Relaxed point defects in Sr4Bi6O19 (I23)

Each is one defect in a periodic cell, named by the atoms that it adds and removes. Nearby atoms may have rearranged, and its site needn't be the most stable one. Unless it was free, the lattice is the bulk crystal's, which may come from another functional.

Sr in place of one O atom (Bi12O37Sr9, charge -1, atomic moments summing to 0.9 μB), loosely relaxed in r2SCAN:
58
Lattice="0 0 -9.718 0 9.718 0 9.718 0 0" pbc="T T T"
O 6.489 0.08 -9.677
Bi 4.891 3.261 -9.711
Bi 8.232 4.919 -9.668
O 6.997 3.24 -9.569
O 0.088 3.52 -9.575
O 0.473 9.391 -9.365
Sr 8.161 8.386 -8.491
O 4.652 4.976 -8.402
Sr 1.222 1.661 -8.284
Bi 5.075 0.174 -8.031
O 4.761 7.688 -8.019
Sr 1.749 7.901 -7.94
O 4.997 2.313 -7.838
O 7.947 4.987 -7.58
O 1.753 5.213 -7.538
O 3.022 0.149 -7.114
O 6.773 0.136 -6.823
O 9.481 7.042 -6.668
O 9.433 2.802 -6.575
Bi 0.004 4.915 -6.488
O 9.683 0.023 -6.264
Sr 6.511 3.354 -6.16
Sr 3.78 6.042 -6.095
O 1.991 7.933 -5.196
O 2.054 1.84 -5.068
O 4.753 8.332 -5.064
Bi 3.138 0.019 -5
O 4.817 1.379 -4.939
Bi 9.703 1.616 -4.854
O 1.409 4.864 -4.914
Bi 9.592 8.089 -4.887
O 8.359 4.852 -4.824
O 7.507 7.925 -4.807
Bi 6.385 9.678 -4.768
O 5.065 4.693 -4.746
O 7.614 1.695 -4.529
O 0.016 9.667 -3.496
Sr 3.605 3.318 -3.392
Bi 0.09 4.803 -3.257
Sr 6.43 6.098 -3.317
O 9.575 6.914 -3.16
O 0.115 2.691 -3.09
O 3.018 0.053 -2.941
O 6.46 9.648 -2.716
O 1.854 4.885 -2.265
O 8.078 4.605 -2.056
O 5.022 7.554 -1.903
O 5.243 2.171 -1.775
Sr 7.816 1.798 -1.735
Sr 1.239 8.335 -1.659
Bi 4.721 9.703 -1.511
O 4.783 4.853 -1.407
O 2.8 7.074 -0.233
O 2.912 2.664 -0.106
Bi 1.885 4.843 -0.073
Bi 4.828 6.563 -0.104
O 6.965 6.58 -0.117
O 0.074 6.322 -0.041

Sr in place of one Bi atom (Bi11O38Sr9, charge -3), loosely relaxed in r2SCAN:
58
Lattice="0 0 -9.718 0 9.718 0 9.718 0 0" pbc="T T T"
O 9.568 6.393 -9.696
Bi 4.783 6.522 -9.699
O 6.858 3.194 -9.564
O 2.835 6.99 -9.446
Sr 1.35 1.478 -8.378
Sr 8.286 8.225 -8.408
O 4.661 4.851 -8.336
Bi 4.912 9.711 -8.083
O 4.826 2.08 -7.914
O 5.174 7.638 -7.897
O 7.945 4.981 -7.595
O 1.807 4.609 -7.408
O 3.118 9.617 -6.967
O 6.679 0.155 -6.944
O 9.505 2.714 -6.608
O 0.094 6.972 -6.628
Bi 0.023 4.838 -6.505
Sr 6.286 3.468 -6.282
Sr 3.436 6.201 -6.32
O 9.713 0.003 -6.238
O 2.1 1.757 -4.957
O 7.591 7.948 -5.002
O 4.857 1.384 -4.857
O 1.347 4.854 -4.86
O 4.882 4.861 -4.863
O 8.333 4.858 -4.861
Bi 9.701 8.083 -4.876
O 4.857 8.328 -4.868
Bi 3.236 9.715 -4.862
Bi 6.482 9.716 -4.861
Bi 9.702 1.632 -4.848
O 2.099 7.957 -4.775
O 7.592 1.766 -4.715
O 9.715 9.712 -3.487
Sr 3.435 3.519 -3.411
Sr 6.287 6.249 -3.435
Bi 0.024 4.879 -3.217
O 0.1 2.743 -3.097
O 9.505 7.003 -3.116
O 3.115 0.093 -2.757
O 6.675 9.555 -2.778
O 1.807 5.112 -2.313
O 7.947 4.731 -2.129
O 5.167 2.076 -1.829
O 4.818 7.633 -1.808
Bi 4.909 0.002 -1.641
O 4.654 4.862 -1.386
Sr 8.288 1.486 -1.322
Sr 1.349 8.226 -1.338
O 2.837 2.717 -0.266
O 6.855 6.516 -0.17
Bi 4.785 3.191 -0.023
O 9.567 3.318 -0.03
Sr 1.819 4.853 -0.002
Bi 8.179 4.856 -0.004
O 3.566 9.709 -0.002
O 6.317 9.715 -0.003
O 9.701 9.716 -0.003

Sr in place of one Bi atom (Bi11O38Sr9, charge -2, atomic moments summing to 0.9 μB), loosely relaxed in r2SCAN:
58
Lattice="0 0 -9.718 0 9.718 0 9.718 0 0" pbc="T T T"
O 9.591 6.377 -9.7
Bi 4.792 6.525 -9.703
O 6.87 3.189 -9.555
O 2.826 6.999 -9.455
Sr 8.248 8.21 -8.371
Sr 1.353 1.457 -8.348
O 4.647 4.857 -8.345
Bi 4.902 9.715 -8.086
O 4.811 2.086 -7.916
O 5.178 7.639 -7.909
O 7.938 4.997 -7.599
O 1.807 4.628 -7.397
O 3.118 9.602 -6.965
O 6.668 0.172 -6.946
O 9.511 2.733 -6.603
O 0.105 6.969 -6.629
Bi 9.714 4.851 -6.499
Sr 6.289 3.448 -6.276
Sr 3.47 6.233 -6.303
O 0.005 0.007 -6.244
O 2.103 1.759 -4.972
O 7.605 7.953 -5.019
O 4.861 1.387 -4.854
O 1.364 4.855 -4.861
O 4.893 4.863 -4.862
O 8.326 4.859 -4.861
Bi 9.712 8.087 -4.876
O 4.861 8.326 -4.871
Bi 3.239 9.716 -4.863
Bi 6.485 9.716 -4.862
Bi 9.712 1.628 -4.849
O 2.103 7.955 -4.761
O 7.606 1.76 -4.698
O 0.007 9.708 -3.482
Sr 3.468 3.486 -3.429
Sr 6.293 6.268 -3.44
Bi 9.716 4.866 -3.224
O 0.112 2.746 -3.097
O 9.514 6.983 -3.12
O 3.114 0.109 -2.761
O 6.663 9.541 -2.778
O 1.808 5.09 -2.322
O 7.942 4.713 -2.125
O 5.168 2.077 -1.818
O 4.804 7.628 -1.805
Bi 4.898 0 -1.638
Sr 8.253 1.499 -1.359
O 4.637 4.857 -1.376
Sr 1.355 8.25 -1.369
O 2.829 2.707 -0.254
O 6.868 6.517 -0.18
Bi 4.793 3.191 -0.019
O 9.59 3.331 -0.022
Sr 1.838 4.853 -0.001
Bi 8.176 4.854 -0.003
O 3.534 9.71 -0.003
O 6.299 9.716 -0.004
O 9.668 9.714 -0.003

Bi in place of one O atom (Bi13O37Sr8, charge +1), loosely relaxed in r2SCAN:
58
Lattice="0 0 -9.718 0 9.718 0 9.718 0 0" pbc="T T T"
Bi 4.871 6.364 -9.706
O 6.935 2.994 -9.599
O 2.634 3.115 -9.58
Bi 4.814 3.17 -9.55
Bi 1.562 4.901 -9.591
O 2.766 6.604 -9.417
Bi 4.84 9.659 -8.29
O 4.903 4.826 -8.25
O 5.232 7.486 -7.975
Sr 7.843 7.862 -7.959
Sr 1.707 1.544 -7.77
O 4.586 2.135 -7.783
O 7.998 5.076 -7.643
O 1.769 4.692 -7.514
O 6.491 0.128 -7.011
O 3.191 9.401 -6.777
O 9.599 2.794 -6.593
O 0.24 6.95 -6.606
Bi 0.01 4.878 -6.422
Sr 3.515 6.467 -6.365
Sr 6.291 3.55 -6.321
O 0.096 0.039 -6.247
O 7.681 7.988 -5.289
O 4.968 5.056 -4.971
Bi 6.499 0.036 -4.939
O 2.081 1.785 -4.905
O 7.591 1.822 -4.893
O 8.312 4.852 -4.857
Bi 0.031 8.118 -4.872
Bi 9.668 1.632 -4.842
O 1.372 4.78 -4.756
Bi 3.225 9.687 -4.735
O 4.845 1.382 -4.588
O 2.096 7.862 -4.56
O 4.926 8.347 -4.605
Sr 3.612 3.784 -3.655
Sr 6.419 6.381 -3.556
O 0.115 0.019 -3.465
Bi 9.669 4.833 -3.191
O 9.435 6.935 -3.144
O 9.696 2.707 -3.027
O 7.133 9.491 -2.958
O 2.929 9.673 -2.658
O 7.897 4.674 -2.129
O 1.711 5.011 -2.01
Bi 5.303 9.487 -1.825
Bi 2.035 1.725 -1.712
O 4.602 7.386 -1.741
Sr 1.617 7.85 -1.679
O 4.358 1.832 -1.333
O 4.744 4.672 -1.31
Sr 8.394 1.231 -1.192
O 1.081 0.459 -0.39
O 6.955 6.503 -0.244
O 6.627 9.58 -0.059
O 9.696 3.439 -0.031
Bi 8.059 4.768 -0.033
O 9.667 6.231 -0.019

Bi in place of one O atom (Bi13O37Sr8, charge +3), loosely relaxed in r2SCAN:
58
Lattice="0 0 -9.718 0 9.718 0 9.718 0 0" pbc="T T T"
O 6.233 9.635 -9.71
O 2.763 6.491 -9.64
O 6.954 3.071 -9.514
O 4.828 4.789 -8.396
O 5.094 7.571 -8.067
Bi 4.774 9.693 -8.103
Sr 1.303 1.52 -7.992
O 4.644 2.072 -7.979
Sr 7.76 7.881 -7.931
O 7.999 5.295 -7.792
O 1.749 4.733 -7.659
O 6.508 0.16 -6.969
O 3.017 9.534 -6.966
O 9.352 2.978 -6.717
Bi 9.705 5.029 -6.555
O 0.124 7.142 -6.563
Sr 6.367 3.564 -6.427
Sr 3.464 6.388 -6.314
O 9.705 0.335 -6.085
O 7.624 8.124 -5.128
O 5.011 5.05 -5.039
Bi 3.151 0.098 -4.872
Bi 6.385 0.111 -4.865
O 1.405 4.936 -4.923
O 8.314 5.03 -4.92
O 4.772 8.42 -4.861
O 4.759 1.464 -4.827
O 2.088 1.858 -4.759
Bi 9.57 2.028 -4.77
Bi 9.689 8.374 -4.809
O 7.425 1.849 -4.574
O 2.029 8.069 -4.595
Sr 3.775 3.621 -3.684
Sr 6.33 6.438 -3.574
O -0.001 0.231 -3.286
Bi 0.017 5.073 -3.338
O 9.477 7.095 -3.083
O 6.545 9.363 -2.79
O 3.001 0.102 -2.645
O 8.123 4.328 -2.216
O 1.706 4.579 -2.18
Bi 1.547 1.617 -1.825
O 5.053 1.952 -1.753
O 4.562 7.503 -1.821
Bi 4.848 9.563 -1.604
O 4.767 4.708 -1.452
Sr 7.897 1.3 -1.414
Sr 1.456 8.029 -1.398
O 0.531 0.464 -0.458
O 6.938 6.487 -0.428
O 0.041 6.139 -0.291
O 2.699 2.906 -0.154
Bi 8.121 4.773 -0.131
Bi 4.857 6.36 -0.088
Bi 4.851 3.138 -0.03
O 0.023 3.362 -0.015
Bi 1.628 4.757 -0.03
O 3.434 9.646 -0.026

Bi in place of one O atom (Bi13O37Sr8, charge +5), loosely relaxed in r2SCAN:
58
Lattice="0 0 -9.718 0 9.718 0 9.718 0 0" pbc="T T T"
Bi 4.895 3.148 -9.706
Bi 8.132 4.797 -9.696
O 0.013 6.232 -9.684
Bi 4.909 6.344 -9.655
O 6.006 9.578 -9.67
Bi 1.631 4.87 -9.625
O 6.973 3.031 -9.431
O 2.834 6.566 -9.348
O 4.88 4.713 -8.276
O 4.288 1.798 -8.2
Sr 1.543 1.598 -7.926
O 5.206 7.522 -7.884
Sr 8.111 7.876 -7.946
Bi 4.942 9.59 -7.881
O 1.76 4.49 -7.568
O 8.059 5.144 -7.614
O 6.698 0.288 -6.949
O 3.102 9.35 -6.934
O 9.424 2.781 -6.555
O 0.336 6.938 -6.529
Bi 0.056 4.862 -6.4
Sr 6.421 3.569 -6.274
Sr 3.452 6.302 -6.3
O 0.098 0.001 -6.229
O 7.694 8.012 -5.201
O 5.01 4.997 -4.953
Bi 6.523 0 -4.86
Bi 9.683 1.61 -4.87
O 2.108 1.745 -4.91
O 4.857 1.357 -4.822
O 1.431 4.795 -4.77
O 8.352 4.875 -4.824
Bi 0.059 8.117 -4.814
O 4.898 8.353 -4.763
Bi 3.236 9.701 -4.822
O 7.603 1.735 -4.504
O 2.143 7.957 -4.496
Sr 3.658 3.722 -3.62
Sr 6.419 6.319 -3.504
O 0.112 0.059 -3.414
Bi 0.001 4.889 -3.194
O 0.057 2.752 -3.088
O 9.431 6.971 -3.092
O 6.774 9.345 -2.764
O 3.129 0.064 -2.595
O 7.966 4.559 -2.064
O 1.746 5.075 -2.021
Bi 5.025 9.541 -1.758
Bi 1.706 1.703 -1.738
Sr 7.884 1.75 -1.734
O 5.097 1.938 -1.73
O 4.497 7.557 -1.63
Sr 1.531 7.878 -1.548
O 4.86 4.756 -1.371
O 1.025 0.389 -0.368
O 2.759 3.077 -0.181
O 6.967 6.541 -0.188
O 0.067 3.412 -0.084

Bi in place of one O atom (Bi13O37Sr8, charge -1), loosely relaxed in r2SCAN:
58
Lattice="0 0 -9.718 0 9.718 0 9.718 0 0" pbc="T T T"
Bi 4.881 3.29 -9.715
O 0.074 3.496 -9.668
Bi 8.224 4.929 -9.654
O 0.056 6.339 -9.65
O 6.989 3.27 -9.561
O 0.825 9.298 -9.233
Sr 8.265 8.365 -8.481
O 4.537 4.991 -8.431
Bi 5.195 0.222 -8.05
Sr 1.394 1.821 -8.108
Bi 1.953 7.955 -8.078
O 4.586 7.656 -8.037
O 4.95 2.403 -7.847
O 7.916 5.002 -7.561
O 1.719 4.706 -7.52
O 2.855 0.043 -7.121
O 6.923 0.1 -6.83
O 9.617 7.009 -6.667
O 9.325 2.763 -6.553
Bi 9.682 4.87 -6.479
O 9.683 9.695 -6.228
Sr 6.464 3.349 -6.139
Sr 3.614 5.946 -6.078
O 4.826 1.347 -5.104
O 2.013 1.83 -5.146
O 4.738 8.308 -5.076
Bi 3.131 0.01 -5.02
O 1.368 4.916 -4.905
O 1.99 7.93 -4.871
Bi 9.584 8.062 -4.867
Bi 9.659 1.593 -4.846
O 8.331 4.867 -4.806
O 7.504 7.868 -4.825
Bi 6.39 9.645 -4.816
O 4.975 4.654 -4.736
O 7.579 1.694 -4.507
O 9.684 9.675 -3.466
Sr 3.538 3.235 -3.355
Sr 6.348 6.072 -3.343
Bi 0.063 4.828 -3.242
O 0.127 2.713 -3.111
O 9.553 6.934 -3.101
O 3.11 0.24 -2.96
O 6.471 9.638 -2.764
O 1.842 4.902 -2.277
O 8.05 4.642 -2.048
O 4.989 7.557 -1.894
Sr 7.797 1.841 -1.763
O 5.278 2.204 -1.778
Sr 1.398 8.391 -1.831
Bi 4.812 0.013 -1.483
O 4.769 4.885 -1.411
O 2.767 7.21 -0.27
O 2.891 2.689 -0.203
Bi 1.862 4.802 -0.083
Bi 4.829 6.577 -0.085
O 6.648 0.096 -0.008
O 6.957 6.603 -0.044

Bi in place of one O atom (Bi13O37Sr8, charge +2, atomic moments summing to 0.9 μB), loosely relaxed in r2SCAN:
58
Lattice="0 0 -9.718 0 9.718 0 9.718 0 0" pbc="T T T"
Bi 4.888 6.358 -9.694
O 6.951 3.005 -9.584
O 2.661 3.094 -9.635
Bi 4.841 3.166 -9.558
Bi 1.582 4.893 -9.603
O 2.788 6.598 -9.437
O 4.91 4.813 -8.253
Bi 4.777 9.645 -8.277
O 5.234 7.484 -7.973
Sr 7.847 7.836 -7.932
Sr 1.682 1.558 -7.785
O 4.575 2.12 -7.807
O 8.016 5.088 -7.646
O 1.777 4.665 -7.53
O 6.47 0.118 -7.048
O 3.156 9.385 -6.781
O 9.602 2.787 -6.571
O 0.248 6.948 -6.587
Bi 0.023 4.871 -6.421
Sr 3.507 6.452 -6.36
Sr 6.303 3.559 -6.327
O 0.097 0.035 -6.223
O 7.675 8.01 -5.261
Bi 6.479 0.043 -4.977
O 4.979 5.063 -4.983
O 2.079 1.76 -4.853
O 7.584 1.807 -4.878
O 8.323 4.842 -4.856
Bi 0.032 8.114 -4.857
Bi 9.662 1.624 -4.825
O 1.385 4.786 -4.76
Bi 3.229 9.679 -4.746
O 4.834 1.381 -4.612
O 4.926 8.352 -4.603
O 2.096 7.883 -4.509
Sr 3.611 3.796 -3.679
Sr 6.435 6.364 -3.565
O 0.086 0.011 -3.431
Bi 9.679 4.833 -3.194
O 9.421 6.93 -3.138
O 0.008 2.703 -3.012
O 7.023 9.544 -2.936
O 3.05 9.655 -2.612
O 7.911 4.656 -2.125
O 1.723 5.008 -2.017
Bi 5.249 9.499 -1.822
Bi 2.029 1.734 -1.721
O 4.623 7.442 -1.73
Sr 1.576 7.861 -1.657
O 4.415 1.796 -1.363
O 4.751 4.679 -1.318
Sr 8.378 1.274 -1.202
O 1.06 0.479 -0.413
O 6.963 6.509 -0.251
O 6.531 9.621 -0.114
O 9.716 3.434 -0.033
Bi 8.081 4.777 -0.034
O 9.689 6.232 -0.022

Bi in place of one O atom (Bi13O37Sr8, charge +4, atomic moments summing to 0.8 μB), loosely relaxed in r2SCAN:
58
Lattice="0 0 -9.718 0 9.718 0 9.718 0 0" pbc="T T T"
Bi 4.887 3.154 -9.694
Bi 8.129 4.806 -9.698
O 0.014 6.233 -9.689
Bi 4.908 6.354 -9.66
O 6.072 9.614 -9.67
Bi 1.625 4.863 -9.621
O 6.976 3.048 -9.441
O 2.821 6.559 -9.348
O 4.886 4.733 -8.275
O 4.361 1.878 -8.113
Sr 1.588 1.61 -7.902
O 5.22 7.514 -7.895
Sr 8.088 7.879 -7.937
Bi 4.954 9.608 -7.901
O 1.758 4.489 -7.56
O 8.045 5.153 -7.612
O 6.712 0.282 -6.932
O 3.1 9.364 -6.931
O 9.419 2.78 -6.566
O 0.327 6.933 -6.538
Bi 0.046 4.86 -6.407
Sr 6.398 3.552 -6.291
Sr 3.472 6.308 -6.303
O 0.082 9.715 -6.225
O 7.696 7.994 -5.197
O 5.009 4.985 -4.95
Bi 9.68 1.613 -4.871
O 2.093 1.756 -4.95
Bi 6.518 9.714 -4.859
O 4.851 1.356 -4.796
O 1.421 4.79 -4.771
O 8.348 4.873 -4.825
Bi 0.058 8.11 -4.814
O 4.894 8.343 -4.788
Bi 3.226 9.693 -4.826
O 7.603 1.748 -4.504
O 2.134 7.925 -4.505
Sr 3.661 3.707 -3.616
Sr 6.409 6.325 -3.506
O 0.123 0.058 -3.415
Bi 9.716 4.884 -3.191
O 0.049 2.754 -3.086
O 9.43 6.964 -3.085
O 6.777 9.353 -2.78
O 3.095 0.033 -2.63
O 7.956 4.561 -2.072
O 1.748 5.063 -2.022
Sr 7.835 1.794 -1.775
Bi 1.716 1.673 -1.728
O 5.048 1.97 -1.728
O 4.51 7.518 -1.655
Bi 5.022 9.538 -1.745
Sr 1.562 7.86 -1.56
O 4.839 4.756 -1.363
O 1.107 0.35 -0.333
O 6.976 6.546 -0.202
O 2.74 3.064 -0.144
O 0.052 3.418 -0.077

Bi in place of one Sr atom (Bi13O38Sr7, charge +1), loosely relaxed in r2SCAN:
58
Lattice="0 0 -9.718 0 9.718 0 9.718 0 0" pbc="T T T"
Bi 4.863 3.248 -9.696
Bi 1.66 4.909 -9.717
Bi 8.092 4.882 -9.677
Bi 4.86 6.511 -9.71
O 6.231 9.702 -9.695
O 0.036 0.318 -9.637
O 0.069 3.429 -9.586
O 2.747 6.678 -9.608
O 6.974 3.132 -9.522
Bi 1.157 1.659 -8.49
O 4.808 4.888 -8.326
Sr 8.246 8.399 -8.244
Bi 4.805 0.031 -8.093
O 4.743 2.131 -7.951
O 4.982 7.647 -7.958
O 1.771 4.73 -7.621
O 7.963 5.031 -7.591
O 6.584 0.184 -6.957
O 3.048 9.628 -6.977
O 9.561 2.75 -6.669
O 0.131 6.982 -6.623
Bi 0.014 4.886 -6.481
O 9.679 0.006 -6.256
Sr 6.274 3.44 -6.224
Sr 3.5 6.242 -6.212
O 2.105 1.781 -4.986
O 7.622 7.968 -5.022
Bi 3.239 0.022 -4.88
Bi 6.476 0.001 -4.865
O 4.871 1.409 -4.854
Bi 0.022 1.621 -4.872
O 8.348 4.845 -4.851
O 1.41 4.876 -4.871
Bi 0.005 8.094 -4.851
O 4.851 8.337 -4.88
O 4.903 4.854 -4.824
O 2.103 7.981 -4.696
O 7.645 1.745 -4.638
Sr 3.506 3.438 -3.451
O 0.039 9.717 -3.463
Sr 6.281 6.259 -3.442
Bi 0.03 4.862 -3.24
O 0.164 2.764 -3.123
O 9.579 6.957 -3.083
O 3.128 0.201 -2.773
O 6.618 9.558 -2.763
O 1.775 4.974 -2.092
O 8.026 4.597 -2.044
O 4.707 7.627 -1.756
O 5.121 2.11 -1.728
Bi 4.87 0.007 -1.626
Sr 8.135 1.602 -1.58
O 4.843 4.864 -1.369
Sr 1.451 8.434 -1.447
O 2.733 3.083 -0.142
O 6.968 6.634 -0.137
O 3.443 0.052 -0.031
O 0.001 6.236 -0.005
